Relaxed point defects in Ag3AsS4 (Pmn21)

Each is one defect in a periodic cell, named by the atoms that it adds and removes. Nearby atoms may have rearranged, and its site needn't be the most stable one. Unless it was free, the lattice is the bulk crystal's, which may come from another functional.

One interstitial O atom (Ag18As6OS24), loosely relaxed in r2SCAN:
49
Lattice="0 6.987 -6.6154 7.8169 0 -6.6154 -7.8169 -6.987 -6.6154" pbc="T T T"
Ag 1.965 2.05 -16.85
As -0.001 -1.377 -16.68
S -1.818 -2.382 -15.945
S 0.053 0.687 -15.931
Ag 2.38 -1.946 -13.563
Ag 5.665 4.905 -13.606
O 1.03 -4.812 -13.391
Ag -1.987 -2.278 -13.428
As -3.77 1.274 -13.403
As 3.981 1.342 -13.366
Ag 0.119 0.9 -13.312
S -1.97 2.352 -12.765
S -2.137 -4.708 -12.683
S 2.138 2.362 -12.702
S -3.802 -0.718 -12.49
S 0.122 -1.415 -12.281
Ag -1.675 2.112 -10.275
Ag -1.816 -4.876 -10.188
Ag 1.784 2.032 -10.246
Ag 6.043 2.181 -10.215
As 0.002 -1.353 -10.093
Ag -3.99 -1.045 -9.88
Ag 3.811 5.84 -9.857
Ag 3.828 -1.07 -9.755
S -1.829 -2.407 -9.467
S -1.843 4.56 -9.463
S 1.765 -2.472 -9.364
S 1.707 4.506 -9.412
S -6.04 -2.442 -9.29
S -0.008 0.632 -9.17
S -3.896 -5.736 -8.969
S -3.794 1.327 -8.943
S 3.898 1.341 -8.947
Ag -2.159 -2.179 -6.991
Ag 2.306 4.864 -7.007
Ag 2.102 -2.174 -6.899
As 3.845 1.302 -6.75
Ag 7.302 0.397 -6.744
Ag -0.022 1.066 -6.522
S -2.087 2.484 -6.082
S -5.531 -4.394 -6.02
S 2.086 2.417 -6.046
S 3.878 -0.71 -5.872
S -3.72 -0.609 -5.778
S -0.019 -1.36 -5.72
S 0.103 5.312 -5.616
As -0.049 -1.351 -3.536
Ag 1.794 2.103 -3.541
S -0.057 0.638 -2.645

One interstitial O atom (Ag18As6OS24, charge +2), loosely relaxed in r2SCAN:
49
Lattice="0 6.987 -6.6154 7.8169 0 -6.6154 -7.8169 -6.987 -6.6154" pbc="T T T"
Ag 1.98 2.249 -16.978
As -0.031 -1.31 -16.785
S 0.019 0.761 -16.08
Ag 0.058 1.48 -13.726
Ag -2.136 -2.293 -13.646
Ag 2.204 -2.21 -13.633
Ag 5.738 4.787 -13.551
As -3.757 1.294 -13.499
As 3.83 1.312 -13.436
Ag -0.077 -6.135 -13.346
S -2.131 -4.694 -12.806
S -2.016 2.37 -12.685
S 2.077 2.425 -12.679
S -3.677 -0.71 -12.555
S 3.715 -0.677 -12.47
S -0.026 -2.139 -12.124
O -0.004 -3.548 -11.505
Ag -1.839 -4.521 -10.276
Ag 6.069 2.159 -10.3
Ag 1.86 2.158 -10.201
Ag -1.877 2.227 -10.142
Ag 3.787 5.914 -9.966
As 0.002 -1.241 -9.859
Ag -4.052 -1.145 -9.88
Ag 3.824 -1.033 -9.833
S 5.964 4.619 -9.514
S -6.111 -2.472 -9.432
S 1.747 4.593 -9.363
S -1.84 4.661 -9.42
S 1.776 -2.364 -9.208
S -1.852 -2.23 -9.179
S -0.014 0.81 -9.214
S -3.714 -5.691 -9.11
S -3.973 1.262 -9.029
S 3.952 1.367 -9.035
As 3.858 1.277 -6.851
Ag 2.274 4.912 -6.901
Ag -2.268 -2.166 -6.651
Ag 2.108 -2.105 -6.732
Ag 0.023 1.083 -6.541
S -5.612 -4.739 -6.265
S -2.165 2.335 -6.15
S 2.117 2.419 -6.136
S 3.987 -0.697 -5.929
S -0.058 -1.306 -5.667
S 0.055 5.543 -5.738
Ag 1.951 2.043 -3.657
As -0.021 -1.283 -3.479
S 0.034 0.749 -2.663

One interstitial O atom (Ag18As6OS24, charge -1, atomic moments summing to 0.7 μB), loosely relaxed in r2SCAN:
49
Lattice="0 6.987 -6.6154 7.8169 0 -6.6154 -7.8169 -6.987 -6.6154" pbc="T T T"
As -0.005 -1.549 -16.725
Ag 1.534 2.181 -16.324
S -0.246 0.495 -15.966
Ag 5.473 4.739 -13.722
Ag 1.945 -1.853 -13.576
Ag -2.119 -2.153 -13.535
Ag 0.273 1.023 -13.515
As 3.98 1.281 -13.472
As -3.831 1.563 -13.388
S -1.77 2.337 -12.879
S 2.232 2.425 -12.758
S -1.118 -4.434 -12.598
S -3.786 -0.585 -12.585
S 0.919 -4.408 -12.35
S -0.021 -1.142 -12.185
Ag -1.757 2.04 -10.413
Ag 5.886 2.01 -10.3
Ag 1.906 2.188 -10.278
Ag -1.896 -4.544 -10.169
Ag -4.037 -1.002 -10.116
As 0.006 -1.183 -10.011
Ag 3.938 -1.091 -9.861
Ag 3.919 5.863 -9.893
S -1.771 4.514 -9.537
S 6.012 4.402 -9.37
S -5.975 -2.514 -9.321
S 1.772 -2.344 -9.298
S -1.831 -2.17 -9.33
S 1.799 4.568 -9.322
S 0.052 0.82 -9.179
S -3.911 1.355 -9.061
S -3.762 -5.723 -9.022
S 3.855 1.259 -8.967
Ag 7.006 0.148 -6.905
Ag -2.023 -2.204 -6.789
Ag 2.438 -2.038 -6.849
Ag 2.346 4.797 -6.794
As 4.022 1.57 -6.736
Ag 0.049 0.912 -6.579
O -6.45 -5.77 -6.235
S -2.043 2.322 -6.18
S 2.03 2.362 -6.079
S -3.85 -0.72 -5.941
S 4.144 -0.544 -5.854
S 0.171 -1.434 -5.696
S 0.024 5.133 -5.642
Ag 1.976 1.979 -3.572
As 0.049 -1.368 -3.518
S -0.049 0.647 -2.693

One interstitial O atom (Ag18As6OS24, charge +1, atomic moments summing to 0.8 μB), loosely relaxed in r2SCAN:
49
Lattice="0 6.987 -6.6154 7.8169 0 -6.6154 -7.8169 -6.987 -6.6154" pbc="T T T"
As -0.095 -1.58 -16.855
Ag 2.108 2.312 -16.86
O -0.349 0.192 -16.378
S 0.701 0.941 -15.362
Ag -2.097 -2.221 -13.562
Ag 5.662 4.742 -13.648
Ag 1.934 -2.178 -13.48
As -3.923 1.269 -13.409
As 3.945 1.333 -13.418
Ag 0.009 -6.124 -13.23
Ag 0.02 1.289 -12.925
S -2.206 2.479 -12.752
S -2.022 -4.653 -12.73
S 2.233 2.563 -12.741
S 3.792 -0.674 -12.584
S -3.847 -0.718 -12.515
S -0.089 -1.196 -12.277
Ag 1.591 2.092 -10.396
Ag -1.567 2.175 -10.366
Ag -2.313 -4.478 -10.278
Ag -5.838 -4.9 -10.196
Ag 5.947 1.93 -10.243
As -0.038 -1.269 -10.085
Ag -4.059 -0.9 -9.962
Ag 3.937 -0.861 -10.006
Ag 3.816 5.718 -10.013
S -6.069 -2.382 -9.393
S 1.811 -2.257 -9.436
S 1.709 4.503 -9.388
S 5.95 4.45 -9.442
S -1.85 -2.246 -9.322
S -0.022 0.718 -9.135
S -3.843 -5.895 -8.979
S -3.711 1.438 -9.006
S 3.813 1.443 -8.977
Ag 2.1 -1.956 -6.988
Ag 2.212 4.833 -6.959
Ag -2.147 -2.043 -6.842
As 3.958 1.306 -6.801
Ag 0.107 1.047 -6.495
S -5.76 -4.661 -6.122
S -2.06 2.338 -6.087
S 2.193 2.404 -6.046
S 3.999 -0.698 -5.936
S -0.017 5.443 -5.782
S 0.005 -1.359 -5.68
As -0.01 -1.309 -3.486
S -1.859 -2.343 -2.889
S 0.047 0.695 -2.618
